Relaxed structures: amorphous Ge20Sb10Se70

A learned potential made each cell by melting and quenching, and DFT then relaxed it at 0 K.

A cell of the glass, with its volume free (Ge20Sb10Se70), relaxed in r2SCAN+rVV10:
100
Lattice="14.5445 0 0 0 14.5445 0 0 0 14.5445" pbc="T T T"
Se 8.438 11.087 0.538
Se 0.448 1.541 0.569
Se 12.589 6.656 0.93
Se 9.134 8.932 1.105
Se 4.972 10.502 1.218
Ge 2.595 2.109 1.334
Se 9.035 5.298 1.317
Se 11.769 1.034 1.48
Ge 6.673 5.04 1.459
Se 12.585 4.397 1.697
Se 1.126 9.183 1.652
Se 2.514 4.41 1.874
Se 6.71 13.854 1.96
Ge 5.347 1.232 2.094
Sb 9.289 1.831 2.129
Se 13.126 11.686 2.182
Se 5.629 6.911 2.491
Sb 2.836 10.982 2.608
Ge 7.681 8.08 2.868
Se 6.47 3.157 3.014
Se 3.287 1.09 3.358
Ge 14.199 9.926 3.369
Se 9.189 6.374 3.53
Se 11.306 12.294 3.53
Se 8.327 14.394 3.569
Ge 12.143 1.325 3.781
Ge 13.599 4.479 3.864
Se 0.877 5.975 4.136
Se 12.467 8.488 4.052
Se 7.241 10.057 4.106
Se 3.384 8.962 4.202
Se 14.244 2.252 4.376
Se 10.301 2.714 4.358
Se 4.93 12.509 5.027
Se 12.139 13.858 5.055
Ge 13.729 7.029 5.436
Se 0.916 10.484 5.36
Se 12.196 5.239 5.644
Sb 5.169 9.981 5.793
Se 6.289 1.978 6.007
Sb 4.566 3.87 6.071
Sb 9.213 11.604 6.271
Se 6.974 7.257 6.379
Se 10.194 9.197 6.574
Se 1.938 0.004 6.721
Se 13.554 11.191 6.654
Ge 3.763 13.092 7.003
Se 9.374 3.706 7.387
Se 0.307 7.548 7.448
Se 6.08 5.508 7.716
Se 7.336 10.986 7.996
Se 10.863 1.95 8.116
Se 2.829 11.261 8.145
Se 10.757 12.682 8.118
Ge 5.645 1.559 8.259
Sb 8.332 8.577 8.294
Ge 13.754 9.448 8.298
Se 3.782 3.076 8.438
Se 10.312 5.573 8.466
Sb 0.849 13.083 8.611
Se 5.31 13.845 8.69
Se 9.521 0.037 8.767
Sb 3.884 6.764 8.857
Se 13.939 1.309 9.161
Se 11.803 8.826 9.525
Se 5.14 8.921 9.498
Se 7.345 2.052 9.825
Se 0.639 9.918 10.171
Ge 1.03 1.256 10.658
Se 12.45 12.626 10.73
Se 2.299 13.913 10.76
Sb 9.865 4.582 10.944
Se 7.438 5.471 10.888
Se 9.031 10.972 11.211
Se 3.968 6.067 11.335
Ge 13.384 8.829 11.312
Se 5.863 1.942 11.662
Se 1.926 3.06 11.842
Ge 4.807 8.269 11.798
Se 14.409 6.774 11.892
Se 10.528 6.744 12.238
Ge 11.08 11.506 12.314
Se 5.668 12.021 12.272
Ge 6.899 3.922 12.605
Se 2.887 9.275 12.761
Se 12.675 3.599 12.901
Sb 13.466 13.7 12.858
Ge 7.436 10.575 12.956
Se 6.782 8.284 13.121
Ge 12.555 5.98 13.167
Se 12.426 9.726 13.296
Se 8.892 3.335 13.605
Ge 0.377 3.397 13.639
Ge 3.984 11.15 13.738
Se 0.317 11.632 13.756
Se 5.34 4.93 14.075
Se 11.19 13.096 14.057
Se 2.341 12.791 14.344
Se 4.369 1.369 14.479
Se 1.55 5.322 14.466

A cell of the glass, with its volume free (Ge20Sb10Se70), relaxed in r2SCAN+rVV10:
100
Lattice="14.4985 0 0 0 14.4985 0 0 0 14.4985" pbc="T T T"
Se 6.914 8.64 0.167
Ge 9.011 12.276 0.212
Sb 13.094 10.164 0.288
Ge 4.563 9.388 0.379
Se 8.411 5.565 0.538
Ge 1.8 11.66 0.621
Se 6.958 13.14 0.642
Se 0.656 5.585 0.948
Se 0.997 9.411 0.969
Se 14.487 13.037 0.961
Se 9.556 2.109 1.097
Sb 12.362 5.277 1.083
Se 9.643 4.339 2.111
Sb 6.723 6.974 2.077
Se 5.077 11.043 2.275
Se 9.925 11.475 2.417
Se 3.191 12.451 2.385
Se 11.536 7.243 2.523
Se 10.856 0.807 2.617
Se 5.519 3.088 2.77
Se 4.233 8.838 2.823
Se 12.989 3.958 3.392
Se 3.108 5.573 3.696
Se 7.997 10.417 3.701
Sb 13.155 12.169 3.7
Se 9.659 13.618 3.675
Se 7.072 1.677 3.828
Se 8.398 8.18 3.829
Se 0.012 7.534 4.147
Ge 12.625 6.094 4.314
Se 13.902 0.045 4.561
Se 0.752 10.936 4.631
Ge 4.751 4.207 4.742
Se 4.939 13.909 4.977
Se 10.107 3.004 5.424
Ge 1.629 6.403 5.421
Sb 1.502 2.702 5.51
Se 6.777 5.178 5.587
Ge 7.749 2.995 5.718
Se 11.733 11.236 5.77
Se 5.581 10.194 6.167
Se 11.345 6.576 6.261
Se 3.902 2.894 6.473
Sb 3.77 12.093 6.465
Se 3.073 7.903 6.553
Ge 13.883 10.815 6.569
Se 8.369 13.024 6.748
Se 0.568 4.788 6.756
Ge 6.303 14.245 6.891
Ge 13.906 14.361 6.919
Ge 10.691 4.495 7.191
Se 8.851 9.017 7.184
Ge 7.452 10.919 7.401
Se 11.669 0.383 7.458
Se 0.997 1.43 7.704
Se 7.047 1.876 7.7
Se 13.844 8.806 7.803
Se 0.137 12.439 8.127
Ge 1.614 8.545 8.321
Se 4.843 13.279 8.51
Se 8.808 4.716 8.619
Se 12.283 3.872 8.863
Se 2.655 10.327 9.499
Ge 8.748 9.119 9.566
Se 4.799 5.282 9.651
Ge 11.661 0.254 9.823
Se 7.34 11.02 9.778
Se 1.291 6.803 9.901
Se 11.543 7.094 10.034
Ge 10.274 3.573 10.126
Se 4.539 9.024 10.108
Se 10.909 12.523 10.126
Se 11.049 9.4 10.229
Se 9.662 1.309 10.489
Se 3.319 2.003 10.494
Se 13.722 1.147 10.646
Ge 3.527 6.937 10.702
Se 7.746 7.318 10.697
Ge 4.808 3.641 11.358
Se 6.223 13.948 11.393
Se 7.056 3.269 11.723
Se 2.287 13.275 11.783
Ge 4.094 0.305 11.953
Se 0.006 4.707 11.956
Sb 9.984 6.934 12.095
Se 10.262 4.35 12.339
Se 13.443 11.125 12.392
Ge 11.248 12.006 12.406
Se 13.923 0.466 12.927
Se 3.754 6.719 13.084
Sb 0.537 7.006 13.141
Se 3.077 11.466 13.078
Se 9.562 10.48 13.215
Sb 7.079 1.015 13.298
Se 3.923 4.368 13.508
Se 12.561 7.745 13.707
Sb 0.775 3.3 13.971
Se 10.789 13.729 14.001
Se 4.564 1.267 14.093
Se 12.911 2.128 14.27

A cell of the glass, with its volume free (Ge20Sb10Se70), relaxed in r2SCAN+rVV10:
100
Lattice="14.5893 0 0 0 14.5893 0 0 0 14.5893" pbc="T T T"
Se 11.01 1.632 0.107
Se 11.592 4.895 0.09
Se 0.731 6.559 0.2
Se 12.882 8.932 0.254
Se 8.203 4.509 0.522
Se 2.516 9.871 0.645
Se 3.797 1.603 0.766
Sb 9.395 6.854 0.764
Ge 11.392 10.699 0.841
Ge 13.158 2.117 1.05
Ge 11.466 14.12 1.059
Se 9.151 9.979 1.155
Sb 0.874 11.935 1.219
Se 5.123 6.607 1.644
Se 4.987 3.292 1.816
Se 13.659 14.538 1.956
Ge 8.167 0.273 2.134
Se 6.146 10.524 2.23
Se 2.922 13.176 2.226
Se 6.112 13.742 2.449
Ge 13.057 8.937 2.656
Se 12.591 3.632 2.8
Se 10.063 13.569 2.885
Ge 5.98 8.324 3.034
Se 12.31 11.174 3.046
Sb 3.703 10.872 3.289
Se 1.834 4.682 3.472
Se 0.653 8.445 3.501
Se 8.351 2.069 3.704
Se 11.401 7.598 3.684
Sb 9.593 9.525 3.75
Ge 6.038 2.59 3.868
Se 7.997 7.419 3.862
Ge 14.424 3.733 4.266
Se 1.161 10.576 4.299
Se 4.116 8.436 4.459
Ge 5.823 13.736 4.794
Se 5.886 4.7 4.994
Se 4.763 1.202 5.32
Se 0.426 1.644 5.256
Se 4.382 12.002 5.56
Se 13.625 5.408 5.725
Sb 1.551 6.134 5.684
Se 9.822 5.138 5.843
Se 7.903 13.287 5.838
Ge 7.717 4.556 6.494
Se 11.396 1.072 6.844
Se 13.537 9.989 6.797
Se 2.604 4.186 7.135
Se 9.866 10.21 7.052
Ge 13.704 1.542 7.211
Se 1.467 13.195 7.204
Se 7.975 2.244 7.399
Se 6.872 12.182 7.721
Se 8.775 8.35 8.054
Ge 0.599 11.136 8.091
Sb 10.486 3.13 8.167
Se 2.572 9.807 8.205
Se 10.692 7.046 8.387
Ge 11.828 10.247 8.434
Se 0.209 6.779 8.535
Se 0.443 0.158 8.641
Se 6.943 5.529 8.557
Se 13.527 3.268 8.841
Ge 1.024 4.518 8.79
Se 4.738 2.193 8.954
Ge 6.817 3.25 9.294
Se 8.565 12.559 9.289
Ge 1.927 8.021 9.62
Se 12.231 12.298 9.562
Se 11.673 8.495 10.012
Se 3.927 6.809 10.083
Se 5.228 11.012 10.234
Se 14.316 11.451 10.287
Se 9.996 1.736 10.43
Se 7.64 13.996 10.92
Ge 3.663 2.791 10.988
Se 1.633 4.047 10.993
Sb 6.516 8.897 11.085
Se 8.104 2.899 11.282
Se 13.211 5.711 11.589
Se 1.256 8.532 11.857
Ge 6.535 12.142 11.907
Se 2.981 0.766 11.963
Sb 10.701 5.152 12.209
Se 5.218 3.861 12.397
Ge 3.248 7.285 12.351
Se 8.098 10.441 12.453
Se 9.651 7.475 12.779
Sb 3.083 11.233 13.025
Sb 5.295 1.076 13.274
Se 5.017 8.625 13.253
Se 1.124 12.893 13.432
Ge 13.816 4.999 13.765
Se 5.197 12.722 13.822
Se 2.684 5.55 13.937
Se 11.5 12.48 13.914
Se 0.195 2.825 14.055
Se 8.053 0.621 14.461
Se 6.773 6.353 14.549

A cell of the glass, with its volume free (Ge20Sb10Se70), relaxed in r2SCAN+rVV10:
100
Lattice="14.4862 0 0 0 14.4862 0 0 0 14.4862" pbc="T T T"
Ge 13.932 11.891 0.061
Se 8.076 7.866 0.243
Se 4.166 7.651 0.269
Se 10.548 11.127 0.274
Ge 3.495 9.995 0.478
Se 6.053 4.649 0.902
Se 5.005 0.701 1.188
Se 13.908 3.19 1.245
Se 11.659 7.342 1.179
Se 5.607 10.86 1.218
Se 1.388 12.544 1.307
Ge 6.138 8.565 1.374
Se 0.59 6.488 1.597
Se 12.172 12.16 1.614
Ge 9.53 7.705 2.139
Se 1.859 10.418 2.169
Se 8.42 13.005 2.19
Sb 4.323 3.146 2.291
Sb 8.122 1.106 2.37
Se 0.769 2.156 2.924
Se 2.458 5.757 2.888
Ge 6.785 5.484 2.997
Se 10.596 1.693 3.109
Se 9.145 5.692 3.343
Se 9.645 9.758 3.322
Se 5.868 7.649 3.543
Se 3.717 12.961 3.841
Se 5.945 3.821 4.416
Se 13.385 5.1 4.35
Ge 8.106 12.991 4.543
Sb 1.253 4.084 4.566
Se 6.971 0.593 4.709
Se 3.862 0.538 5.006
Ge 10.454 1.068 5.355
Se 3.485 9.574 5.39
Se 6.819 11.207 5.381
Sb 8.421 9.111 5.504
Se 1.546 0.363 5.773
Se 0.519 11.014 5.846
Se 10.137 13.225 5.781
Sb 2.887 12.071 6.181
Se 13.452 12.664 6.449
Se 12.454 1.828 6.452
Se 8.897 2.387 6.587
Ge 13.3 5.722 6.64
Se 3.638 6.129 6.625
Se 10.627 9.729 6.797
Se 14.155 7.809 7.124
Se 10.987 5.578 7.15
Se 4.276 2.704 7.253
Ge 4.04 8.356 7.307
Ge 10.878 3.237 7.578
Se 0.186 4.265 7.968
Se 6.296 8.211 8.018
Sb 1.28 0.889 8.375
Ge 4.573 4.784 8.442
Se 6.926 4.625 8.655
Ge 13.627 12.54 8.835
Sb 1.299 6.468 8.867
Se 10.045 8.763 8.876
Se 3.733 1.368 9.115
Se 7.915 11.505 9.084
Se 4.151 11.173 9.186
Sb 6.212 13.485 9.247
Se 2.737 9.047 9.257
Se 1.428 12.978 9.362
Ge 6.186 10.025 9.544
Se 12.306 14.378 9.536
Se 8.096 0.806 9.709
Se 11.014 2.86 9.901
Se 13.463 10.403 9.871
Se 3.34 5.1 10.36
Se 7.344 6.204 10.39
Ge 11.195 10.107 10.496
Sb 10.839 5.298 10.803
Se 14.069 6.823 10.817
Se 0.439 3.041 11.204
Se 10.077 12.02 11.339
Ge 11.822 13.574 11.738
Se 6.307 9.2 11.775
Se 5.756 13.27 11.823
Ge 7.235 0.637 11.892
Se 8.528 4.969 11.991
Sb 3.872 8.289 11.957
Se 10.842 8.378 12.124
Se 6.007 2.626 12.315
Ge 14.128 4.986 12.341
Se 2.81 0.195 12.416
Se 14.043 13.205 12.554
Se 2.824 10.601 12.79
Se 10.838 0.84 13.076
Ge 1.278 1.894 13.104
Se 11.923 4.646 13.094
Ge 4.324 1.607 13.608
Se 8.773 14.374 13.585
Se 0.968 6.444 13.796
Se 14.041 9.656 13.784
Se 2.843 3.445 14.091
Ge 11.77 9.188 14.163
Se 13.904 1.218 14.455

A cell of the glass, with its volume free (Ge20Sb10Se70), relaxed in r2SCAN+rVV10:
100
Lattice="14.5677 0 0 0 14.5677 0 0 0 14.5677" pbc="T T T"
Ge 13.251 1.845 0.021
Se 6.091 7.111 0.111
Ge 4.633 8.967 0.192
Se 10.298 7.187 0.324
Ge 2.144 1.706 0.441
Se 10.328 13.432 0.592
Se 4.003 0.301 0.933
Se 9.916 3.571 0.892
Se 0.964 11.753 0.992
Sb 8.173 8.514 1.134
Ge 12.386 10.311 1.246
Ge 1.297 9.401 1.462
Se 13.731 8.329 1.553
Se 4.98 3.943 1.934
Se 7.186 12.186 1.922
Se 8.386 4.947 2.001
Se 12.563 1.365 2.22
Se 13.55 12.096 2.243
Se 4.511 10.14 2.301
Se 1.278 2.498 2.478
Ge 9.455 12.392 2.513
Ge 11.492 3.447 2.667
Se 10.476 10.167 2.685
Se 13.287 4.97 2.826
Se 7.356 1.375 3.154
Se 2.755 8.939 3.294
Ge 3.291 3.327 3.446
Sb 5.299 5.916 3.632
Ge 8.14 3.498 3.893
Sb 12.211 6.984 4.135
Se 2.898 5.4 4.545
Se 10.034 13.374 4.596
Se 10.37 3.269 4.738
Se 1.017 11.768 4.69
Se 3.891 1.679 5.042
Ge 8.126 0.203 5.068
Se 14.446 7.776 5.191
Se 7.967 10.176 5.175
Se 6.739 4.584 5.441
Se 0.363 3.232 5.733
Se 3.091 12.167 5.724
Se 6.311 13.494 5.795
Se 7.271 8.071 5.981
Se 12.228 10.698 6.122
Se 13.047 14.411 6.405
Se 11.666 5.916 6.46
Ge 14.045 12.262 6.452
Se 5.019 8.323 6.627
Ge 2.447 2.595 6.707
Se 8.689 1.644 6.887
Ge 13.289 7.459 7.251
Sb 7.397 11.539 7.338
Se 13.588 3.119 7.677
Se 2.026 8.833 7.741
Ge 2.554 11.144 7.756
Sb 6.25 1.612 7.88
Se 3.287 4.516 7.852
Ge 14.285 0.878 8.146
Se 12.325 9.487 8.104
Se 2.092 0.775 8.174
Se 9.763 12.156 8.237
Se 0.496 12.076 8.574
Se 9.037 5.825 8.722
Ge 5.282 9.099 8.943
Se 14.447 6.247 8.988
Se 4.469 11.406 9.125
Se 6.456 3.783 9.373
Se 7.541 9.18 9.406
Se 10.95 2.307 9.452
Se 4.129 3.516 9.806
Se 6.738 14.424 9.755
Sb 11.009 4.895 10.174
Ge 2.059 8.842 10.18
Se 13.797 0.039 10.341
Se 8.922 11.801 10.418
Se 4.133 7.785 10.608
Se 0.039 7.744 10.778
Sb 8.295 6.766 11.018
Se 10.633 8.097 10.982
Sb 8.385 1.229 11.146
Ge 12.545 1.861 11.149
Se 1.509 10.879 11.36
Se 9.922 13.617 11.564
Se 13.981 3.735 11.666
Se 4.068 13.842 11.742
Se 9.464 4.622 12.195
Se 4.882 3.019 12.999
Se 5.324 10.591 13.127
Se 11.436 1.294 13.157
Ge 10.573 8.832 13.201
Sb 3.099 11.878 13.188
Se 2.577 3.3 13.266
Ge 5.01 0.697 13.387
Se 8.421 9.833 13.448
Se 12.256 10.474 13.444
Se 7.367 0.891 13.789
Se 13.69 4.124 13.997
Sb 8.102 12.784 13.993
Se 0.425 0.345 14.06
Se 2.408 8.326 14.198

A cell of the glass, with its volume free (Ge20Sb10Se70), relaxed in r2SCAN+rVV10:
100
Lattice="14.653 0 0 0 14.653 0 0 0 14.653" pbc="T T T"
Sb 4.781 5.944 0.255
Se 2.393 7.151 0.28
Se 7.829 4.517 0.353
Se 12.307 1.814 0.567
Ge 13.818 10.513 0.805
Se 4.019 10.244 0.864
Sb 9.133 12.344 0.915
Ge 10.862 8.829 1.098
Ge 7.136 2.429 1.189
Ge 5.454 12.089 1.305
Se 13.844 5.277 1.434
Ge 1.993 11.306 1.418
Se 10.113 6.638 1.543
Se 4.199 14.078 1.622
Se 8.951 0.977 1.749
Se 2.945 3.677 1.695
Se 12.122 11.895 1.82
Ge 1.521 5.67 1.873
Se 0.542 9.896 2.657
Se 2.298 13.273 2.747
Se 5.441 6.326 2.766
Se 11.518 10.007 3.095
Se 6.689 11.279 3.23
Se 6.156 2.353 3.342
Ge 4.655 4.17 3.317
Se 13.002 4.921 3.599
Se 0.955 2.444 3.86
Ge 10.082 6.829 3.913
Se 1.672 6.459 4.1
Se 13.624 14.219 4.237
Se 6.966 13.193 4.538
Se 12.357 6.942 4.635
Se 8.746 8.658 4.679
Se 8.893 4.989 4.803
Sb 3.786 11.15 4.78
Se 10.62 1.861 4.867
Ge 1.759 4.309 5.121
Ge 14.161 1.48 5.49
Se 4.059 3.965 5.608
Sb 12.73 12.137 5.552
Se 10.213 12.747 5.701
Sb 7.318 6.806 5.8
Se 4.904 13.263 5.757
Se 12.303 2.925 6.115
Se 1.716 11.768 6.26
Ge 10.062 0.305 6.581
Se 4.353 9.22 6.569
Se 0.546 4.649 7.107
Se 0.455 8.307 7.086
Se 7.801 0.117 7.296
Se 0.765 0.733 7.355
Ge 2.267 9.806 7.482
Sb 6.954 2.454 8.032
Se 13.517 12.272 8.003
Se 8.55 7.299 8.091
Se 9.945 10.512 8.163
Se 11.519 0.846 8.38
Ge 0.801 2.759 8.526
Se 3.666 13.681 8.852
Se 9.109 3.55 9.021
Ge 11.506 11.958 9.232
Se 12.403 7.088 9.326
Se 5.458 5.252 9.408
Ge 14.64 7.942 9.376
Ge 7.889 5.535 9.518
Se 6.224 10.736 9.546
Se 13.458 3.305 9.712
Se 2.617 9.836 9.844
Se 2.646 2.617 9.99
Se 10.613 14.034 9.968
Se 5.931 1.582 10.328
Se 1.462 6.332 10.384
Sb 9.972 9.218 10.389
Ge 5.244 12.767 10.385
Ge 2.377 0.251 10.479
Se 0.369 9.973 10.548
Se 0.066 14.215 10.589
Se 7.037 14.275 10.888
Ge 14.385 4.968 11.194
Se 11.849 10.823 11.288
Se 7.653 10.357 11.431
Se 12.431 6.307 11.547
Se 4.804 5.261 11.691
Se 8.395 6.315 11.696
Sb 6.12 7.695 11.751
Se 3.898 12.351 12.339
Se 9.59 2.077 12.402
Se 3.365 14.608 12.625
Sb 7.275 3.355 12.666
Se 14.231 0.051 12.828
Sb 12.972 2.319 12.758
Se 0.355 3.948 13.211
Se 10.434 13.383 13.582
Se 5.791 1.672 14.081
Se 0.711 11.623 14.082
Se 6.912 12.68 14.233
Se 6.229 8.032 14.289
Se 12.793 8.727 14.337
Ge 10.237 0.96 14.387
Se 9.121 9.915 14.589
